Relaxed structures: Pm-3m Ti3AlC(110) on Pbcn W2C(010)

4 cells of Ti3AlC(110) on 4 of W2C(010), with [1-11] along [10-1]; the film is strained by +4.4% and −4.5% in the plane and +0.2% along its normal. The learned potential PET-MAD placed the film on the substrate, for up to three pairs of terminations. DFT then relaxed up to 6 Å on each side of the interface, with the rest of the substrate held and the rest of the film rigid, and the same atoms of each slab alone.

The interface (16 Al, 48 C, 48 Ti and 64 W atoms), relaxed in r2SCAN+rVV10:
176
Lattice="4.7048 5.1941 0 -9.4096 10.3883 0 0 0 35.84" pbc="T T F"
C -2.357 3.896 6.646
C 2.348 3.896 6.646
C -7.062 9.09 6.646
C -2.357 9.09 6.646
W 1.37 2.192 6.936
W -1.361 5.591 6.933
W 3.344 5.591 6.933
W -3.335 7.386 6.936
W 1.37 7.386 6.936
W -6.066 10.785 6.933
W -1.361 10.785 6.933
W -3.335 12.581 6.936
C -0.001 1.294 8.274
W -1.192 3.009 8.281
W -3.511 4.775 8.282
W 1.194 4.775 8.282
C -4.706 6.488 8.274
C -0.001 6.488 8.274
W -5.897 8.204 8.281
W -1.193 8.204 8.281
W -8.216 9.969 8.282
W -3.511 9.969 8.282
C -4.706 11.682 8.274
W -5.897 13.398 8.281
W 1.203 2.167 9.8
C 0 3.893 9.79
W -1.205 5.62 9.803
W 3.5 5.62 9.803
W -3.502 7.361 9.8
W 1.203 7.361 9.8
C -4.705 9.087 9.79
C 0 9.087 9.79
W -5.91 10.814 9.803
W -1.205 10.814 9.803
W -3.502 12.555 9.8
C -4.705 14.281 9.79
W -1.14 3.02 11.314
W -3.566 4.77 11.316
W 1.139 4.77 11.316
C -2.352 6.493 11.34
C 2.352 6.493 11.34
W -5.844 8.214 11.314
W -1.14 8.214 11.314
W -8.271 9.964 11.316
W -3.566 9.964 11.316
C -7.057 11.687 11.34
C -2.352 11.687 11.34
W -5.844 13.408 11.314
W 1.177 2.17 12.819
C -2.381 3.908 12.792
C 2.38 3.888 12.781
W -1.181 5.619 12.827
W 3.56 5.622 12.817
W 1.15 7.374 12.811
C -7.045 9.078 12.812
C -2.369 9.088 12.814
W -3.542 7.351 12.864
W -5.869 10.814 12.862
W -1.176 10.816 12.863
W -3.536 12.547 12.861
C 0.014 1.285 14.346
W -1.195 3.009 14.277
W 1.235 4.816 14.272
C -0.009 6.515 14.329
W -3.501 4.776 14.392
C -4.712 6.485 14.407
W -5.916 8.21 14.41
W -1.216 8.225 14.374
W -3.515 9.938 14.405
W -8.2 9.952 14.361
C -4.715 11.673 14.408
W -5.913 13.396 14.364
C 0.057 3.95 15.697
W 1.196 2.2 15.813
W -1.2 5.638 15.824
W 1.175 7.366 15.832
W 3.513 5.617 15.851
W -3.498 7.341 15.903
C -4.735 9.079 15.928
C -0.012 9.084 15.917
W -5.944 10.839 15.916
W -1.228 10.766 15.87
W -3.489 12.578 15.861
C -4.689 14.289 15.874
W -1.247 3.049 17.043
W 1.186 4.907 17.183
W -5.909 13.361 17.331
W -3.418 4.702 17.418
C -2.232 6.391 17.437
W -1.217 8.208 17.445
C -2.38 11.649 17.351
C -7.271 11.77 17.444
C 2.417 6.531 17.53
W -5.984 8.315 17.455
W -3.483 9.781 17.462
W -8.258 9.902 17.479
Ti 1.086 2.999 18.75
Ti 0.822 7.413 18.798
Ti -1.014 11.202 18.786
Ti -3.789 12.021 18.775
Ti 3.639 5.215 18.898
Ti -3.292 7.249 18.924
Ti -6.276 10.816 18.933
Ti -0.881 5.472 19.044
Ti -1.708 3.04 19.423
C -8.359 10.305 19.824
C -1.216 7.477 19.864
Al -4.74 9.046 20.166
Al -3.67 4.843 20.263
Ti -7.382 8.507 20.262
Ti -2.029 9.379 20.262
C -2.408 11.548 20.34
Al -5.949 13.049 20.32
C -0.11 3.777 20.369
Ti 0.444 1.697 20.701
Al 2.363 6.306 20.877
Ti -5.549 6.546 21.687
Ti -2.615 7.088 21.671
Ti 0.198 7.793 21.663
Ti -6.855 10.623 21.731
Ti -3.97 11.399 21.688
Ti 1.412 4.098 21.76
Ti -4.923 15.012 21.818
Ti -1.532 3.636 21.921
Ti -4.727 8.943 23.084
C 2.891 4.392 23.241
C -4.139 6.991 23.189
C 1.647 8.258 23.224
Al -1.842 9.535 23.179
C -5.346 10.883 23.22
Al -2.938 13.486 23.221
Al 0.52 1.784 23.338
Ti -3.65 5.011 23.317
Al -0.625 5.724 23.337
Ti -5.999 12.824 23.293
Ti 2.345 6.346 23.431
Ti -1.534 3.406 24.714
Ti 1.405 4.07 24.713
Ti -5.652 6.667 24.713
Ti -2.71 7.301 24.714
Ti 0.229 7.965 24.713
Ti -6.829 10.563 24.713
Ti -3.886 11.197 24.714
Ti -5.062 15.093 24.714
Ti 0.525 1.792 26.119
Ti -0.651 5.687 26.119
Ti -1.827 9.583 26.119
Ti -3.004 13.478 26.119
C -0.065 3.739 26.175
Al -3.593 5.038 26.205
Al 2.288 6.337 26.205
C -1.241 7.635 26.175
Al -4.769 8.934 26.205
C -8.298 10.232 26.175
C -2.417 11.53 26.175
Al -5.946 12.829 26.205
Ti -1.483 3.39 27.713
Ti 1.36 4.083 27.709
Ti -5.697 6.68 27.709
Ti -2.659 7.286 27.713
Ti 0.184 7.979 27.709
Ti -6.873 10.576 27.709
Ti -3.835 11.181 27.713
Ti -5.012 15.077 27.713
Al 0.528 1.791 28.937
Al -0.649 5.687 28.937
Al -1.825 9.582 28.937
Al -3.001 13.478 28.937
C 2.877 4.386 29.013
C -4.181 6.983 29.013
C 1.701 8.281 29.013
C -5.357 10.879 29.013
Ti -3.594 5.035 29.247
Ti 2.287 6.334 29.247
Ti -4.77 8.931 29.247
Ti -5.946 12.826 29.247

The strained slab of Pm-3m Ti3AlC(110) alone (16 Al, 16 C and 48 Ti atoms), relaxed in r2SCAN+rVV10:
80
Lattice="4.7048 5.1941 0 -9.4096 10.3883 0 0 0 24" pbc="T T F"
Ti -1.556 3.425 6.869
Ti 1.413 4.069 6.864
Ti 4.286 4.745 6.887
Ti -5.636 6.664 6.87
Ti -2.766 7.345 6.884
Ti 0.284 7.926 6.885
Ti -6.78 10.52 6.881
Ti -3.918 11.218 6.875
C -1.242 7.638 8.144
C -8.302 10.235 8.144
C -0.068 3.742 8.172
Al -3.596 5.041 8.194
Al 2.286 6.34 8.193
Al -4.771 8.937 8.193
C -2.42 11.533 8.167
Al -5.951 12.832 8.193
Ti 0.513 1.791 8.343
Ti -0.648 5.694 8.347
Ti -1.836 9.583 8.343
Ti -3.005 13.484 8.348
Ti -1.539 3.419 9.686
Ti 1.408 4.066 9.682
Ti -5.651 6.664 9.684
Ti -2.699 7.316 9.691
Ti 0.215 7.959 9.691
Ti -6.84 10.556 9.688
Ti -3.889 11.209 9.687
Ti -5.05 15.108 9.694
Al 0.52 1.799 11.163
C 2.876 4.393 11.168
Ti -3.596 5.041 11.178
Al -0.653 5.686 11.163
Ti 2.285 6.339 11.183
C -4.181 6.99 11.167
C 1.695 8.286 11.168
Ti -4.772 8.936 11.184
Al -1.833 9.589 11.162
C -5.362 10.883 11.167
Ti -5.947 12.832 11.178
Al -3.006 13.478 11.163
Ti -1.537 3.41 12.631
Ti 1.402 4.074 12.63
Ti -5.655 6.671 12.63
Ti -2.713 7.306 12.631
Ti 0.226 7.97 12.63
Ti -6.832 10.567 12.63
Ti -3.889 11.201 12.631
Ti -5.065 15.097 12.631
Ti 0.522 1.796 14.036
Ti -0.654 5.691 14.036
Ti -1.831 9.587 14.036
Ti -3.007 13.482 14.036
C -0.068 3.743 14.092
Al -3.596 5.042 14.123
Al 2.285 6.341 14.123
C -1.244 7.639 14.092
Al -4.773 8.938 14.123
C -8.301 10.236 14.092
C -2.42 11.534 14.092
Al -5.949 12.833 14.123
Ti -1.486 3.394 15.631
Ti 1.357 4.087 15.627
Ti -5.7 6.684 15.627
Ti -2.662 7.29 15.631
Ti 0.181 7.983 15.627
Ti -6.876 10.58 15.627
Ti -3.839 11.185 15.631
Ti -5.015 15.081 15.631
Al 0.524 1.795 16.855
C 2.874 4.39 16.931
Al -0.652 5.691 16.855
C -4.184 6.987 16.931
C 1.697 8.286 16.931
Al -1.828 9.586 16.855
C -5.36 10.883 16.931
Al -3.004 13.482 16.855
Ti -3.597 5.039 17.164
Ti 2.284 6.338 17.164
Ti -4.773 8.935 17.164
Ti -5.949 12.831 17.164

The interface (16 Al, 48 C, 48 Ti and 64 W atoms), relaxed in r2SCAN+rVV10:
176
Lattice="4.7048 5.1941 0 -9.4096 10.3883 0 0 0 35.84" pbc="T T F"
C -2.356 6.488 6.581
C 2.348 6.488 6.581
C -7.061 11.682 6.581
C -2.356 11.682 6.581
W -1.1 2.858 6.922
W -3.607 4.918 6.924
W 1.098 4.918 6.924
W -5.804 8.052 6.922
W -1.1 8.052 6.922
W -8.311 10.113 6.924
W -3.606 10.113 6.924
W -5.804 13.246 6.922
W 1.087 2.187 8.146
W -1.085 5.594 8.145
W 3.62 5.594 8.145
W -3.617 7.381 8.146
W 1.087 7.382 8.146
W -5.789 10.788 8.145
W -1.085 10.788 8.145
W -3.617 12.576 8.146
C -2.351 3.89 8.153
C 2.354 3.89 8.153
C -7.055 9.085 8.153
C -2.351 9.085 8.153
C 0 1.295 9.735
W -1.218 3.035 9.74
W -3.489 4.747 9.737
W 1.216 4.747 9.737
C -4.705 6.489 9.735
C 0 6.489 9.735
W -5.922 8.229 9.74
W -1.218 8.229 9.74
W -8.194 9.941 9.737
W -3.489 9.941 9.737
C -4.705 11.683 9.735
W -5.922 13.424 9.74
W 1.214 2.166 11.215
C 0 3.893 11.211
W -1.216 5.619 11.215
W 3.488 5.619 11.215
W -3.49 7.361 11.215
W 1.214 7.361 11.215
C -4.705 9.087 11.211
C 0 9.087 11.211
W -5.921 10.813 11.215
W -1.216 10.813 11.215
W -3.49 12.555 11.215
C -4.704 14.281 11.211
W -3.54 4.74 12.741
W 1.159 4.756 12.744
W -5.862 8.22 12.744
W -8.265 9.959 12.74
W -5.854 13.42 12.75
W -1.154 3.035 12.762
C -2.348 6.487 12.772
C 2.351 6.499 12.777
W -1.149 8.223 12.753
W -3.552 9.941 12.759
C -7.056 11.687 12.767
C -2.366 11.68 12.769
W 1.127 2.176 14.204
W 1.109 7.347 14.235
W -3.535 7.382 14.234
C -7.08 9.1 14.231
W -5.833 10.811 14.209
W -1.116 10.808 14.186
C -2.374 3.87 14.296
C 2.35 3.896 14.258
W -1.176 5.604 14.269
W 3.538 5.636 14.273
C -2.335 9.1 14.289
W -3.542 12.548 14.261
W -5.886 8.256 15.749
C -0.027 1.244 15.831
W -1.174 2.995 15.826
W 1.236 4.769 15.834
C -0.105 6.444 15.829
C -4.566 6.573 15.778
W -8.24 9.914 15.812
W -3.529 9.948 15.845
C -4.673 11.701 15.812
W -5.838 13.441 15.785
W -3.52 4.748 15.856
W -1.266 8.242 15.922
W -1.259 10.916 16.93
W 1.338 2.196 16.997
W 1.224 7.439 17.016
W -6.002 10.791 17.047
W -1.254 5.367 17.211
W -3.519 7.543 17.324
C 0.15 3.886 17.448
W 3.494 5.582 17.377
C -4.942 9.023 17.43
W -3.483 12.455 17.379
C -4.678 14.242 17.383
C -0.147 9.122 17.545
Ti -7.882 9.651 18.781
Ti -6.047 13.444 18.825
Ti -3.783 5.344 18.856
Ti -0.795 7.246 18.904
Ti -1.893 9.88 19.002
Ti 0.162 2.557 19.126
Ti 1.185 5.024 19.098
Ti -4.73 10.085 19.136
Ti 2.215 7.482 19.306
Ti -5.95 7.458 19.396
C 1.774 3.177 20.293
C -6.371 9.421 20.272
C -0.584 10.804 20.34
Al 4.112 5.528 20.354
C 0.628 6.813 20.412
Al -3.015 7.999 20.392
Al -4.025 12.279 20.364
Al -1.726 4.53 20.458
Ti -6.972 11.499 20.544
Ti 0.158 8.863 20.801
Ti 0.268 2.881 21.796
Ti -7.851 9.161 21.824
Ti -4.948 9.671 21.838
Ti -2.12 10.586 21.772
Ti -3.921 6.037 21.935
Ti -0.817 6.545 21.922
Ti 2.155 6.995 21.87
Ti -6.227 13.855 21.861
C -1.141 2.391 23.309
Ti -1.881 4.302 23.319
Ti 4.239 5.646 23.35
C -2.344 6.277 23.338
C -3.515 10.174 23.302
Al -7.032 11.476 23.317
Ti -4.197 12.103 23.305
C -4.68 14.07 23.294
Al 1.18 4.958 23.431
Al -5.896 7.563 23.39
Ti -2.854 8.24 23.364
Al -0.001 8.879 23.433
Ti 0.313 2.695 24.805
Ti -3.805 5.956 24.805
Ti -0.863 6.591 24.805
Ti 2.076 7.255 24.805
Ti -7.92 9.188 24.805
Ti -4.982 9.852 24.805
Ti -2.039 10.486 24.805
Ti -6.158 13.748 24.805
Ti 1.196 4.976 26.21
Ti -5.861 7.574 26.21
Ti 0.02 8.872 26.21
Ti -7.038 11.469 26.21
C 1.783 3.029 26.267
Al -1.746 4.327 26.297
Al 4.135 5.626 26.297
C 0.606 6.924 26.267
Al -2.922 8.223 26.297
C -6.451 9.521 26.267
C -0.57 10.82 26.267
Al -4.099 12.119 26.297
Ti 0.364 2.679 27.805
Ti -3.85 5.97 27.801
Ti -0.812 6.575 27.805
Ti 2.031 7.268 27.801
Ti -7.869 9.172 27.805
Ti -5.026 9.865 27.801
Ti -1.988 10.471 27.805
Ti -6.202 13.761 27.801
Al 1.198 4.976 29.029
Al -5.859 7.573 29.029
Al 0.022 8.872 29.029
Al -7.035 11.469 29.029
C -1.157 2.377 29.105
C -2.333 6.272 29.105
C -3.51 10.168 29.105
C -4.686 14.064 29.105
Ti -1.747 4.325 29.338
Ti 4.134 5.623 29.338
Ti -2.923 8.22 29.338
Ti -4.099 12.116 29.338

The interface (16 Al, 48 C, 48 Ti and 64 W atoms), relaxed in r2SCAN+rVV10:
176
Lattice="4.7048 5.1941 0 -9.4096 10.3883 0 0 0 38.4" pbc="T T F"
C -2.356 6.488 7.69
C 2.348 6.488 7.69
C -7.061 11.682 7.69
C -2.356 11.682 7.69
W -1.1 2.858 8.031
W -3.607 4.918 8.033
W 1.098 4.918 8.033
W -5.804 8.052 8.031
W -1.1 8.052 8.031
W -8.311 10.113 8.033
W -3.606 10.113 8.033
W -5.804 13.246 8.031
W 1.087 2.187 9.255
C -2.351 3.89 9.263
C 2.354 3.89 9.263
W -1.085 5.594 9.254
W 3.62 5.594 9.254
W -3.617 7.381 9.255
W 1.087 7.382 9.255
C -7.055 9.085 9.263
C -2.351 9.085 9.263
W -5.789 10.788 9.254
W -1.085 10.788 9.254
W -3.617 12.576 9.255
C 0 1.295 10.844
W -1.218 3.035 10.849
W -3.489 4.747 10.846
W 1.216 4.747 10.846
C -4.705 6.489 10.844
C 0 6.489 10.844
W -5.922 8.229 10.849
W -1.218 8.229 10.849
W -8.194 9.941 10.846
W -3.489 9.941 10.846
C -4.705 11.683 10.844
W -5.922 13.424 10.849
W 1.214 2.166 12.324
C 0 3.893 12.32
W -1.216 5.619 12.324
W 3.488 5.619 12.324
W -3.49 7.361 12.324
W 1.214 7.361 12.324
C -4.705 9.087 12.32
C 0 9.087 12.32
W -5.921 10.813 12.324
W -1.216 10.813 12.324
W -3.49 12.555 12.324
C -4.704 14.281 12.32
W -1.159 3.031 13.843
W 1.153 4.77 13.846
W -8.245 9.958 13.842
W -3.552 4.769 13.864
C -2.358 6.5 13.884
C 2.354 6.495 13.88
W -5.861 8.23 13.852
W -1.156 8.232 13.855
W -3.546 9.954 13.87
C -7.051 11.687 13.88
C -2.341 11.682 13.881
W -5.849 13.411 13.855
W 1.141 2.169 15.337
C 2.349 3.889 15.341
W -1.143 5.625 15.344
C -2.339 3.896 15.351
W 3.552 5.617 15.358
W -3.548 7.38 15.374
W 1.15 7.365 15.358
C -7.053 9.111 15.365
C -2.332 9.099 15.376
W -5.838 10.833 15.358
W -1.142 10.829 15.383
W -3.527 12.557 15.368
C -0.049 1.281 16.93
W -1.197 3.013 16.901
W -3.509 4.787 16.871
W 1.21 4.776 16.878
C -0.003 6.501 16.932
W -5.899 8.216 16.88
W -1.202 8.207 16.946
W -8.21 9.992 16.914
W -3.467 9.997 16.937
W -5.87 13.425 16.858
C -4.674 6.516 16.968
C -4.639 11.715 16.952
W 1.26 2.215 18.255
W -1.234 5.556 18.327
W 1.266 7.418 18.331
W -5.885 10.75 18.286
C 0.013 3.883 18.358
W 3.439 5.56 18.376
W -3.51 7.443 18.403
C -0.002 9.02 18.401
W -3.42 12.728 18.358
C -4.595 9.158 18.462
W -1.158 10.777 18.467
C -4.727 14.344 18.461
Ti -6.027 8.387 19.732
Ti -3.42 4.711 19.794
Ti 1.014 5.072 19.802
Ti -5.871 13.021 19.777
Ti -0.744 3.054 20.123
Ti -8.283 10.223 20.107
Ti -1.198 7.455 20.237
C 1.382 2.445 20.276
C -0.986 10.139 20.436
C -1.132 5.26 20.538
C -3.308 13.328 20.63
Ti -2.745 11.295 20.809
Al -4.552 6.692 21.02
Al 1.484 7.635 21.098
Al -5.586 10.678 21.096
Al 3.086 4.603 21.266
Ti 1.772 2.237 22.24
Ti -2.373 5.03 22.307
Ti -3.598 8.906 22.283
Ti -0.535 9.57 22.287
Ti -4.702 13.083 22.341
Ti 0.451 5.62 22.425
Ti -6.567 8.429 22.361
Ti -1.107 1.46 22.579
Al -2.643 11.278 23.74
C -3.816 4.822 23.823
C 2.03 6.141 23.817
Al -1.517 7.402 23.761
C -5.007 8.738 23.801
Al -8.509 10.124 23.778
C -6.16 12.652 23.821
Ti -4.433 6.766 23.882
Ti 1.4 8.051 23.934
Ti -5.574 10.702 23.855
Al -0.288 3.55 23.954
Ti 2.67 4.228 23.96
Ti -2.336 5.166 25.304
Ti 0.601 5.814 25.304
Ti 3.545 6.464 25.304
Ti -6.456 8.411 25.304
Ti -3.512 9.061 25.304
Ti -0.575 9.71 25.304
Ti -7.632 12.307 25.304
Ti -4.688 12.957 25.304
Ti -0.307 3.557 26.733
Ti -1.484 7.453 26.733
Ti -8.541 10.05 26.733
Ti -2.66 11.348 26.733
C 0.296 1.613 26.768
Al 2.609 4.173 26.783
C -0.88 5.508 26.768
Al -4.449 6.77 26.783
Al 1.432 8.068 26.783
C -2.056 9.404 26.768
Al -5.625 10.665 26.783
C -3.232 13.3 26.768
Ti -2.424 5.154 28.14
Ti 3.457 6.452 28.14
Ti -3.6 9.049 28.14
Ti -4.776 12.945 28.14
Ti 1.65 1.927 28.367
Ti 0.473 5.823 28.367
Ti -6.584 8.42 28.367
Ti -0.703 9.718 28.367
Al -0.437 3.551 29.559
Al -1.613 7.446 29.559
Al -8.67 10.043 29.559
Al -2.789 11.342 29.559
Ti 2.586 4.168 29.684
Ti -4.471 6.765 29.684
Ti 1.41 8.064 29.684
Ti -5.647 10.661 29.684
C -3.845 4.831 29.805
C 2.036 6.129 29.805
C -5.021 8.726 29.805
C -6.197 12.622 29.805
Ti -1.061 1.297 30.857
Ti -2.237 5.193 30.857
Ti -3.413 9.088 30.857
Ti -4.589 12.984 30.857

The strained slab of Pm-3m Ti3AlC(110) alone (16 Al, 16 C and 48 Ti atoms), relaxed in r2SCAN+rVV10:
80
Lattice="4.7048 5.1941 0 -9.4096 10.3883 0 0 0 25.6" pbc="T T F"
Ti 1.134 6.027 7.226
Ti -5.923 8.624 7.226
Ti -0.042 9.923 7.226
Ti -7.1 12.52 7.226
C 0.684 1.759 8.242
C -0.492 5.654 8.242
C -1.668 9.55 8.243
C -2.844 13.446 8.242
Ti 0.124 3.71 8.413
Ti -1.054 7.605 8.412
Ti -8.111 10.202 8.413
Ti -2.228 11.501 8.414
Al 2.924 4.37 8.549
Al -4.133 6.967 8.549
Al 1.747 8.266 8.549
Al -5.31 10.863 8.549
Ti -0.838 1.447 9.708
Ti -2.014 5.341 9.708
Ti -3.191 9.238 9.708
Ti -4.367 13.133 9.708
Ti 0.939 5.985 9.94
Ti -6.118 8.582 9.94
Ti -0.237 9.88 9.94
Ti -7.294 12.477 9.94
Al 0.114 3.703 11.305
C -3.368 5.023 11.323
C 2.513 6.321 11.323
Al -1.062 7.598 11.305
C -4.544 8.918 11.323
Al -8.12 10.195 11.305
Al -2.238 11.494 11.305
C -5.72 12.814 11.323
Ti 3.092 4.371 11.382
Ti -3.965 6.968 11.382
Ti 1.917 8.267 11.382
Ti -5.141 10.864 11.382
Ti -0.703 1.442 12.798
Ti -1.88 5.338 12.798
Ti 1.058 5.986 12.798
Ti -6 8.584 12.798
Ti -3.056 9.233 12.798
Ti -0.119 9.882 12.798
Ti -7.176 12.479 12.798
Ti -4.232 13.129 12.798
Ti 0.149 3.729 14.226
Ti -1.027 7.625 14.226
Ti -8.084 10.222 14.226
Ti -2.203 11.52 14.226
C 0.753 1.785 14.262
Al 3.065 4.345 14.277
C -0.423 5.681 14.262
Al -3.992 6.942 14.277
Al 1.889 8.241 14.277
C -7.481 8.278 14.262
C -1.599 9.576 14.262
Al -5.168 10.838 14.277
Ti -0.791 1.43 15.634
Ti -1.967 5.326 15.634
Ti -3.144 9.221 15.634
Ti -4.32 13.117 15.634
Ti 0.93 5.995 15.861
Ti -6.127 8.592 15.861
Ti -0.246 9.89 15.861
Ti -7.304 12.487 15.861
Al 0.02 3.723 17.053
Al -1.156 7.618 17.053
Al -8.213 10.215 17.053
Al -2.333 11.514 17.053
Ti 3.043 4.34 17.178
Ti -4.014 6.938 17.178
Ti 1.867 8.236 17.178
Ti -5.191 10.833 17.178
C -3.389 5.003 17.299
C 2.492 6.301 17.299
C -4.565 8.898 17.299
C -5.741 12.794 17.299
Ti -0.604 1.469 18.351
Ti -1.78 5.365 18.351
Ti -2.957 9.26 18.351
Ti -4.133 13.156 18.351
